Relaxed structures: amorphous Ta0.7Sc0.3O1.6N0.4 on 4H-SiC

The learned potential PET-MAD made the insulator by melting and quenching. DFT then relaxed each cell, the stacks only partly.

A periodic stack with two interfaces, and hydrogen caps where the channel is cut (C120H24N14O57Sc9Si120Ta21), relaxed in r2SCAN:
365
Lattice="9.2284 5.328 0 -9.2284 5.328 0 0 0 43.192" pbc="T T T"
Si -0.001 0.021 0.003
Si -1.547 2.643 0.034
Si 1.492 2.639 -0.001
Si 0.016 5.344 0.008
Si 6.115 5.341 0.046
Si -4.585 8.002 0.038
Si -1.523 7.979 0.002
C -3.101 1.791 0.622
C 3.069 1.784 0.573
C 1.53 4.425 0.62
C -7.695 4.454 0.616
C -4.616 4.459 0.635
C -1.552 4.451 0.557
C 7.683 4.451 0.58
C 3.087 7.11 0.553
C -0.015 1.77 0.672
C 4.608 4.44 0.658
C -3.062 7.108 0.667
C 0.004 7.103 0.659
Si 0 1.773 2.533
Si 3.074 1.776 2.496
Si -7.69 4.442 2.506
Si -4.615 4.442 2.512
Si -1.541 4.444 2.495
Si 1.538 4.436 2.507
Si 4.612 4.439 2.526
Si 7.691 4.439 2.502
Si -3.07 7.101 2.528
Si 0.001 7.102 2.523
Si 3.08 7.105 2.48
Si 6.143 7.107 2.513
C -1.538 0.888 3.142
C 1.538 0.888 3.142
C -6.152 3.552 3.142
C -3.076 3.552 3.142
C 0 3.552 3.142
C 3.076 3.552 3.142
C 6.152 3.552 3.142
C -4.614 6.216 3.142
C -1.538 6.216 3.142
C 1.538 6.216 3.142
C 4.614 6.216 3.142
C 0 8.88 3.142
Si -1.538 0.888 5.036
Si 1.538 0.888 5.036
Si -6.152 3.552 5.036
Si -3.076 3.552 5.036
Si 0 3.552 5.036
Si 3.076 3.552 5.036
Si 6.152 3.552 5.036
Si -4.614 6.216 5.036
Si -1.538 6.216 5.036
Si 1.538 6.216 5.036
Si 4.614 6.216 5.036
Si 0 8.88 5.036
C -3.076 1.776 5.666
C 0 1.776 5.666
C 3.076 1.776 5.666
C -7.69 4.44 5.666
C -4.614 4.44 5.666
C -1.538 4.44 5.666
C 1.538 4.44 5.666
C 4.614 4.44 5.666
C 7.69 4.44 5.666
C -3.076 7.104 5.666
C 0 7.104 5.666
C 3.076 7.104 5.666
Si -3.076 1.776 7.554
Si 0 1.776 7.554
Si 3.076 1.776 7.554
Si -7.69 4.44 7.554
Si -4.614 4.44 7.554
Si -1.538 4.44 7.554
Si 1.538 4.44 7.554
Si 4.614 4.44 7.554
Si 7.69 4.44 7.554
Si -3.076 7.104 7.554
Si 0 7.104 7.554
Si 3.076 7.104 7.554
C 0 0 8.178
C -4.614 2.664 8.178
C -1.538 2.664 8.178
C 1.538 2.664 8.178
C 4.614 2.664 8.178
C -6.152 5.328 8.178
C -3.076 5.328 8.178
C 0 5.328 8.178
C 3.076 5.328 8.178
C 6.152 5.328 8.178
C -1.538 7.992 8.178
C 1.538 7.992 8.178
Si 0 0 10.071
Si -4.614 2.664 10.071
Si -1.538 2.664 10.071
Si 1.538 2.664 10.071
Si 4.614 2.664 10.071
Si -6.152 5.328 10.071
Si -3.076 5.328 10.071
Si 0 5.328 10.071
Si 3.076 5.328 10.071
Si 6.152 5.328 10.071
Si -1.538 7.992 10.071
Si 1.538 7.992 10.071
C -3.076 1.776 10.702
C 0 1.776 10.702
C 3.076 1.776 10.702
C -7.69 4.44 10.702
C -4.614 4.44 10.702
C -1.538 4.44 10.702
C 1.538 4.44 10.702
C 4.614 4.44 10.702
C 7.69 4.44 10.702
C -3.076 7.104 10.702
C 0 7.104 10.702
C 3.076 7.104 10.702
H -3.076 1.776 11.772
H 0 1.776 11.772
H 3.076 1.776 11.772
H -7.69 4.44 11.772
H -4.614 4.44 11.772
H -1.538 4.44 11.772
H 1.538 4.44 11.772
H 4.614 4.44 11.772
H 7.69 4.44 11.772
H -3.076 7.104 11.772
H 0 7.104 11.772
H 3.076 7.104 11.772
H -3.076 1.776 15.632
H 0 1.776 15.632
H 3.076 1.776 15.632
H -7.69 4.44 15.632
H -4.614 4.44 15.632
H -1.538 4.44 15.632
H 1.538 4.44 15.632
H 4.614 4.44 15.632
H 7.69 4.44 15.632
H -3.076 7.104 15.632
H 0 7.104 15.632
H 3.076 7.104 15.632
C -3.076 1.776 16.702
C 0 1.776 16.702
C 3.076 1.776 16.702
C -7.69 4.44 16.702
C -4.614 4.44 16.702
C -1.538 4.44 16.702
C 1.538 4.44 16.702
C 4.614 4.44 16.702
C 7.69 4.44 16.702
C -3.076 7.104 16.702
C 0 7.104 16.702
C 3.076 7.104 16.702
Si 0 0 17.333
Si -4.614 2.664 17.333
Si -1.538 2.664 17.333
Si 1.538 2.664 17.333
Si 4.614 2.664 17.333
Si -6.152 5.328 17.333
Si -3.076 5.328 17.333
Si 0 5.328 17.333
Si 3.076 5.328 17.333
Si 6.152 5.328 17.333
Si -1.538 7.992 17.333
Si 1.538 7.992 17.333
C 0 0 19.227
C -4.614 2.664 19.227
C -1.538 2.664 19.227
C 1.538 2.664 19.227
C 4.614 2.664 19.227
C -6.152 5.328 19.227
C -3.076 5.328 19.227
C 0 5.328 19.227
C 3.076 5.328 19.227
C 6.152 5.328 19.227
C -1.538 7.992 19.227
C 1.538 7.992 19.227
Si -3.076 1.776 19.85
Si 0 1.776 19.85
Si 3.076 1.776 19.85
Si -7.69 4.44 19.85
Si -4.614 4.44 19.85
Si -1.538 4.44 19.85
Si 1.538 4.44 19.85
Si 4.614 4.44 19.85
Si 7.69 4.44 19.85
Si -3.076 7.104 19.85
Si 0 7.104 19.85
Si 3.076 7.104 19.85
C -3.076 1.776 21.738
C 0 1.776 21.738
C 3.076 1.776 21.738
C -7.69 4.44 21.738
C -4.614 4.44 21.738
C -1.538 4.44 21.738
C 1.538 4.44 21.738
C 4.614 4.44 21.738
C 7.69 4.44 21.738
C -3.076 7.104 21.738
C 0 7.104 21.738
C 3.076 7.104 21.738
Si -1.538 0.888 22.369
Si 1.538 0.888 22.369
Si -6.152 3.552 22.369
Si -3.076 3.552 22.369
Si 0 3.552 22.369
Si 3.076 3.552 22.369
Si 6.152 3.552 22.369
Si -4.614 6.216 22.369
Si -1.538 6.216 22.369
Si 1.538 6.216 22.369
Si 4.614 6.216 22.369
Si 0 8.88 22.369
C -1.538 0.888 24.262
C 1.538 0.888 24.262
C -6.152 3.552 24.262
C -3.076 3.552 24.262
C 0 3.552 24.262
C 3.076 3.552 24.262
C 6.152 3.552 24.262
C -4.614 6.216 24.262
C -1.538 6.216 24.262
C 1.538 6.216 24.262
C 4.614 6.216 24.262
C 0 8.88 24.262
Si -3.077 1.779 24.883
Si 0.002 1.778 24.899
Si -4.616 4.438 24.893
Si -1.531 4.44 24.907
Si 1.533 4.43 24.9
Si 4.615 4.438 24.867
Si 7.697 4.446 24.879
Si -6.149 7.098 24.907
Si -3.077 7.094 24.898
Si 0.001 7.101 24.888
Si 3.069 7.106 24.885
Si 1.543 9.764 24.899
C 4.621 4.443 26.746
C -3.081 1.781 26.757
C 0.004 1.787 26.792
C -4.613 4.427 26.77
C -1.509 4.436 26.81
C 1.534 4.412 26.815
C 7.705 4.455 26.766
C -6.136 7.092 26.815
C -3.073 7.079 26.815
C -0.009 7.096 26.77
C 3.048 7.094 26.774
C 1.548 9.757 26.783
Si 3.067 5.321 27.317
Si 6.17 5.348 27.341
Si -1.537 7.999 27.347
Si 0.029 0.023 27.398
Si -1.546 2.652 27.432
Si 4.631 2.674 27.406
Si -3.061 5.267 27.413
Si 1.507 7.981 27.437
Si 4.596 7.976 27.39
Si 1.549 2.628 27.451
Si -6.143 5.298 27.454
Si 0.018 5.34 27.453
O -1.673 2.637 29.038
O 3.123 5.261 29
O 6.091 5.341 28.992
O -1.473 8.152 28.99
O 1.59 2.433 29.107
O -3.113 5.131 29.063
N -9.052 5.373 29.127
O 0.162 5.458 29.085
N 4.441 8.022 29.097
N 4.686 2.807 29.162
N -6.156 5.256 29.208
N 1.402 7.994 29.187
Ta 4.608 4.544 29.908
Sc -4.42 6.256 30.094
Ta -0.223 9.026 30.112
Ta 3.105 8.705 30.243
Sc -3.041 3.216 30.27
Ta 1.493 0.954 30.357
Ta 1.024 6.232 30.666
O 1.477 9.778 31.198
O 2.781 6.862 31.272
O -4.808 4.046 31.49
N -0.054 7.563 31.548
O -1.3 9.865 31.543
O 0.13 1.473 31.615
O 3.774 4.327 31.592
N 5.771 6.305 31.618
O -5.935 6.531 31.622
O -3.202 5.995 31.736
O 0.439 4.943 31.826
O -1.883 3.187 31.962
Ta -1.617 1.155 32.408
Sc -1.443 5.026 32.602
Ta 4.258 5.841 32.704
Ta -4.745 5.729 32.939
Ta -0.493 8.729 33.201
O -1.725 7.469 33.813
N 8.189 5.211 33.901
O 3.346 7.053 33.893
O -5.872 4.588 33.981
O 4.988 4.809 34.022
O -3.093 5.061 34.097
O -4.457 7.149 34.141
O -2.295 1.994 34.187
O 0.964 8.428 34.322
O 2.202 3.978 34.419
O -0.772 4.355 34.467
Sc 4.017 3.443 35.119
Ta 2.919 8.449 35.107
Ta -2.705 3.489 35.383
Ta 0.71 3.65 35.408
N 0.751 1.692 35.451
Ta -2.573 6.761 35.492
Ta -0.965 0.972 35.628
O -4.496 3.079 35.802
O -0.999 7.262 36.295
O -7.143 4.253 36.479
O -3.629 7.938 36.484
N -1.523 2.688 36.637
O -2.59 5.163 36.566
O 2.214 7.076 36.64
O 3.117 1.987 36.744
O 3.879 4.593 36.771
O -0.444 10.326 36.848
O 1.027 4.565 36.994
Sc 0.418 8.435 37.043
Sc -7.569 6.042 37.17
Ta 2.667 5.623 37.783
Ta 4.285 2.673 38.13
Sc -1.525 4.464 38.315
O 4.217 6.209 38.873
O 2.899 3.73 38.953
O 0.34 8.517 39.032
O 1.009 0.822 39.126
O -3.148 3.836 39.138
N 5.836 3.655 39.182
O -6.058 4.037 39.186
O 1.354 5.949 39.226
N -4.555 6.474 39.193
O -1.601 6.304 39.327
O 7.352 6.293 39.327
O -0.123 3.399 39.388
Ta 5.718 5.463 39.761
Ta -0.34 1.744 40.244
Ta -4.566 4.425 40.181
Sc -7.665 4.474 40.297
Ta 0.096 7.127 40.367
Ta -3.051 7.317 40.35
Sc 1.666 4.29 40.477
O 0.065 0.149 41.528
O 1.275 2.584 41.536
O -4.514 2.948 41.493
O -6.119 5.208 41.527
O 0.153 5.412 41.543
O -3.286 5.503 41.517
N -1.492 7.809 41.475
N 1.335 8.031 41.476
O -1.48 2.471 41.608
O 3.083 5.124 41.555
O 5.977 5.388 41.594
O -4.357 7.978 41.62
Si -4.609 2.712 43.129
Si -6.147 5.324 43.174
Si 3.083 5.303 43.161
Si -3.108 5.364 43.183
Si 1.523 7.999 43.176

A periodic stack with two interfaces, and hydrogen caps where the channel is cut (C120H24N14O57Sc9Si120Ta21), relaxed in r2SCAN:
365
Lattice="9.2284 5.328 0 -9.2284 5.328 0 0 0 43.61" pbc="T T T"
Si -0.015 0.032 0.012
Si -1.558 2.672 0.032
Si 1.531 2.691 0.033
Si 4.619 2.699 0.024
Si -3.059 5.391 0.025
Si -6.122 5.331 0.08
C -0.011 7.117 0.541
C -3.083 1.784 0.648
C -0.005 1.798 0.633
C 3.079 1.801 0.63
C -7.699 4.483 0.633
C -1.537 4.46 0.595
C 1.543 4.462 0.62
C 4.622 4.475 0.598
C 7.684 4.456 0.595
C 3.048 7.133 0.559
C -4.583 4.451 0.651
C -3.084 7.142 0.657
Si 0 1.777 2.521
Si 3.078 1.782 2.522
Si -7.694 4.446 2.518
Si -4.604 4.438 2.524
Si -1.538 4.443 2.501
Si 1.539 4.446 2.505
Si 4.618 4.447 2.502
Si 7.687 4.44 2.501
Si -3.077 7.111 2.526
Si -0.001 7.103 2.474
Si 3.067 7.108 2.48
Si 6.149 7.102 2.52
C -1.538 0.888 3.142
C 1.538 0.888 3.142
C -6.152 3.552 3.142
C -3.076 3.552 3.142
C 0 3.552 3.142
C 3.076 3.552 3.142
C 6.152 3.552 3.142
C -4.614 6.216 3.142
C -1.538 6.216 3.142
C 1.538 6.216 3.142
C 4.614 6.216 3.142
C 0 8.88 3.142
Si -1.538 0.888 5.036
Si 1.538 0.888 5.036
Si -6.152 3.552 5.036
Si -3.076 3.552 5.036
Si 0 3.552 5.036
Si 3.076 3.552 5.036
Si 6.152 3.552 5.036
Si -4.614 6.216 5.036
Si -1.538 6.216 5.036
Si 1.538 6.216 5.036
Si 4.614 6.216 5.036
Si 0 8.88 5.036
C -3.076 1.776 5.666
C 0 1.776 5.666
C 3.076 1.776 5.666
C -7.69 4.44 5.666
C -4.614 4.44 5.666
C -1.538 4.44 5.666
C 1.538 4.44 5.666
C 4.614 4.44 5.666
C 7.69 4.44 5.666
C -3.076 7.104 5.666
C 0 7.104 5.666
C 3.076 7.104 5.666
Si -3.076 1.776 7.554
Si 0 1.776 7.554
Si 3.076 1.776 7.554
Si -7.69 4.44 7.554
Si -4.614 4.44 7.554
Si -1.538 4.44 7.554
Si 1.538 4.44 7.554
Si 4.614 4.44 7.554
Si 7.69 4.44 7.554
Si -3.076 7.104 7.554
Si 0 7.104 7.554
Si 3.076 7.104 7.554
C 0 0 8.178
C -4.614 2.664 8.178
C -1.538 2.664 8.178
C 1.538 2.664 8.178
C 4.614 2.664 8.178
C -6.152 5.328 8.178
C -3.076 5.328 8.178
C 0 5.328 8.178
C 3.076 5.328 8.178
C 6.152 5.328 8.178
C -1.538 7.992 8.178
C 1.538 7.992 8.178
Si 0 0 10.071
Si -4.614 2.664 10.071
Si -1.538 2.664 10.071
Si 1.538 2.664 10.071
Si 4.614 2.664 10.071
Si -6.152 5.328 10.071
Si -3.076 5.328 10.071
Si 0 5.328 10.071
Si 3.076 5.328 10.071
Si 6.152 5.328 10.071
Si -1.538 7.992 10.071
Si 1.538 7.992 10.071
C -3.076 1.776 10.702
C 0 1.776 10.702
C 3.076 1.776 10.702
C -7.69 4.44 10.702
C -4.614 4.44 10.702
C -1.538 4.44 10.702
C 1.538 4.44 10.702
C 4.614 4.44 10.702
C 7.69 4.44 10.702
C -3.076 7.104 10.702
C 0 7.104 10.702
C 3.076 7.104 10.702
H -3.076 1.776 11.772
H 0 1.776 11.772
H 3.076 1.776 11.772
H -7.69 4.44 11.772
H -4.614 4.44 11.772
H -1.538 4.44 11.772
H 1.538 4.44 11.772
H 4.614 4.44 11.772
H 7.69 4.44 11.772
H -3.076 7.104 11.772
H 0 7.104 11.772
H 3.076 7.104 11.772
H -3.076 1.776 15.632
H 0 1.776 15.632
H 3.076 1.776 15.632
H -7.69 4.44 15.632
H -4.614 4.44 15.632
H -1.538 4.44 15.632
H 1.538 4.44 15.632
H 4.614 4.44 15.632
H 7.69 4.44 15.632
H -3.076 7.104 15.632
H 0 7.104 15.632
H 3.076 7.104 15.632
C -3.076 1.776 16.702
C 0 1.776 16.702
C 3.076 1.776 16.702
C -7.69 4.44 16.702
C -4.614 4.44 16.702
C -1.538 4.44 16.702
C 1.538 4.44 16.702
C 4.614 4.44 16.702
C 7.69 4.44 16.702
C -3.076 7.104 16.702
C 0 7.104 16.702
C 3.076 7.104 16.702
Si 0 0 17.333
Si -4.614 2.664 17.333
Si -1.538 2.664 17.333
Si 1.538 2.664 17.333
Si 4.614 2.664 17.333
Si -6.152 5.328 17.333
Si -3.076 5.328 17.333
Si 0 5.328 17.333
Si 3.076 5.328 17.333
Si 6.152 5.328 17.333
Si -1.538 7.992 17.333
Si 1.538 7.992 17.333
C 0 0 19.227
C -4.614 2.664 19.227
C -1.538 2.664 19.227
C 1.538 2.664 19.227
C 4.614 2.664 19.227
C -6.152 5.328 19.227
C -3.076 5.328 19.227
C 0 5.328 19.227
C 3.076 5.328 19.227
C 6.152 5.328 19.227
C -1.538 7.992 19.227
C 1.538 7.992 19.227
Si -3.076 1.776 19.85
Si 0 1.776 19.85
Si 3.076 1.776 19.85
Si -7.69 4.44 19.85
Si -4.614 4.44 19.85
Si -1.538 4.44 19.85
Si 1.538 4.44 19.85
Si 4.614 4.44 19.85
Si 7.69 4.44 19.85
Si -3.076 7.104 19.85
Si 0 7.104 19.85
Si 3.076 7.104 19.85
C -3.076 1.776 21.738
C 0 1.776 21.738
C 3.076 1.776 21.738
C -7.69 4.44 21.738
C -4.614 4.44 21.738
C -1.538 4.44 21.738
C 1.538 4.44 21.738
C 4.614 4.44 21.738
C 7.69 4.44 21.738
C -3.076 7.104 21.738
C 0 7.104 21.738
C 3.076 7.104 21.738
Si -1.538 0.888 22.369
Si 1.538 0.888 22.369
Si -6.152 3.552 22.369
Si -3.076 3.552 22.369
Si 0 3.552 22.369
Si 3.076 3.552 22.369
Si 6.152 3.552 22.369
Si -4.614 6.216 22.369
Si -1.538 6.216 22.369
Si 1.538 6.216 22.369
Si 4.614 6.216 22.369
Si 0 8.88 22.369
C -1.538 0.888 24.262
C 1.538 0.888 24.262
C -6.152 3.552 24.262
C -3.076 3.552 24.262
C 0 3.552 24.262
C 3.076 3.552 24.262
C 6.152 3.552 24.262
C -4.614 6.216 24.262
C -1.538 6.216 24.262
C 1.538 6.216 24.262
C 4.614 6.216 24.262
C 0 8.88 24.262
Si -0.003 1.771 24.901
Si 3.07 1.779 24.907
Si -7.691 4.442 24.889
Si -4.612 4.435 24.885
Si -1.534 4.433 24.911
Si 1.537 4.428 24.892
Si 4.61 4.426 24.88
Si -3.07 7.102 24.905
Si 0 7.097 24.897
Si 3.074 7.097 24.89
Si 6.156 7.1 24.886
Si -1.535 9.764 24.897
C -0.018 1.749 26.799
C -4.606 4.413 26.758
C -1.518 4.408 26.829
C 1.538 4.395 26.774
C 4.603 4.392 26.766
C -6.166 7.091 26.825
C -3.056 7.086 26.813
C 0.006 7.075 26.784
C 3.075 7.067 26.787
C 6.154 7.072 26.77
C -1.535 9.742 26.796
C 1.54 9.763 26.776
Si -1.555 2.623 27.431
Si -6.142 5.294 27.359
Si -3.058 5.293 27.427
Si 0.036 5.306 27.43
Si 3.065 5.281 27.364
Si 6.134 5.287 27.358
Si -4.603 7.951 27.425
Si -1.51 7.968 27.432
Si 1.548 7.978 27.389
Si 4.614 7.959 27.385
Si -0.005 10.638 27.436
Si 1.492 2.631 27.483
O 3.06 5.114 29.03
O 5.954 5.195 28.982
O -6.027 5.373 29.029
O 4.662 7.929 28.995
O -1.604 2.499 29.115
N -3.114 5.319 29.137
O 0.247 5.277 29.057
O -4.583 7.842 29.118
O -1.346 8.061 29.099
N 1.454 8.137 29.082
N 1.238 2.642 29.227
N 9.193 5.314 29.206
Ta -4.568 6.002 30.004
Ta 0.131 8.825 30.04
Ta -0.125 1.672 30.337
Ta 4.629 4.768 30.331
Sc -3.34 2.764 30.423
Ta 1.403 4.385 30.36
N 3.144 3.855 31.291
O 4.826 6.357 31.304
O -4.242 4.403 31.421
O -1.922 1.497 31.492
O 1.447 5.981 31.524
N 0.17 3.417 31.561
O 5.789 3.937 31.601
O 0.735 0.656 31.773
O -4.831 6.784 31.83
O 0.763 8.437 31.916
Ta 6.373 5.542 32.711
Ta 3.867 3.085 32.98
N 7.919 4.669 33.111
Ta -4.796 5.179 33.144
Ta 1.379 6.841 33.205
Ta 0.582 10.019 33.211
O -6.506 4.573 33.353
Ta 0.45 3.601 33.48
N 2.194 3.076 33.856
O 4.803 4.476 33.898
O 0.299 5.444 33.914
O 2.965 6.606 34.032
O -4.675 6.857 34.215
O 6.068 6.574 34.346
O -3.653 4.495 34.416
O 0.573 8.228 34.371
O -0.765 2.69 34.589
O -8.631 5.272 35.001
Sc 4.247 5.741 35.485
Ta -2.121 2.07 35.814
Sc -3.753 5.995 35.935
Ta 0.562 9.067 36.232
O 5.207 7.244 36.612
O -1.906 6.084 36.712
O 1.639 7.528 36.653
O 2.742 5.025 36.765
N 7.822 6.1 36.93
O 5.232 4.415 37.078
O -5.089 7.126 37.136
O -1.105 8.84 37.075
O -1.971 3.423 37.192
O -4.323 4.544 37.167
O -7.643 4.869 37.297
O 1.587 2.51 37.418
Ta 3.18 3.369 37.67
Ta 6.863 4.732 38.057
Sc 0.409 1.097 38.24
Ta -3.762 2.895 38.319
Ta -1.495 5.177 38.265
Sc -5.776 5.359 38.284
Ta 1.725 6.51 38.287
N 0.396 5.141 38.665
O -5.266 3.488 39.247
O 3.288 6.15 39.173
N 6.16 6.49 39.269
O 1.032 7.982 39.265
O -1.836 6.634 39.421
O -2.693 4.059 39.471
N 8.35 4.905 39.515
O 2.94 3.465 39.568
O 5.827 3.67 39.611
O -0.319 2.297 39.765
N -7.424 5.573 39.76
N -4.599 6.274 39.845
Sc 4.482 5.167 40.526
Ta 0.749 9.505 40.458
Sc 0.775 3.958 40.593
Ta -3.14 7.327 40.611
Ta -1.627 1.121 40.662
Sc -6.237 6.969 40.904
Sc -4.393 4.395 40.971
O 0.061 5.145 41.912
O 3.127 5.247 41.929
O 9.095 5.393 41.944
O 6.195 5.48 41.897
O -1.775 7.999 41.933
O 1.388 8.38 41.935
O -1.57 2.523 42.009
O -4.528 2.714 41.984
O 1.558 2.677 41.988
O 4.616 2.694 41.96
O -3.074 5.578 41.984
O -5.974 5.318 42.063
Si 0.011 5.32 43.536
Si 1.51 8.063 43.542
Si -4.607 2.672 43.599
Si 3.07 5.344 43.556
Si 6.157 5.367 43.584
Si -1.57 8.007 43.561
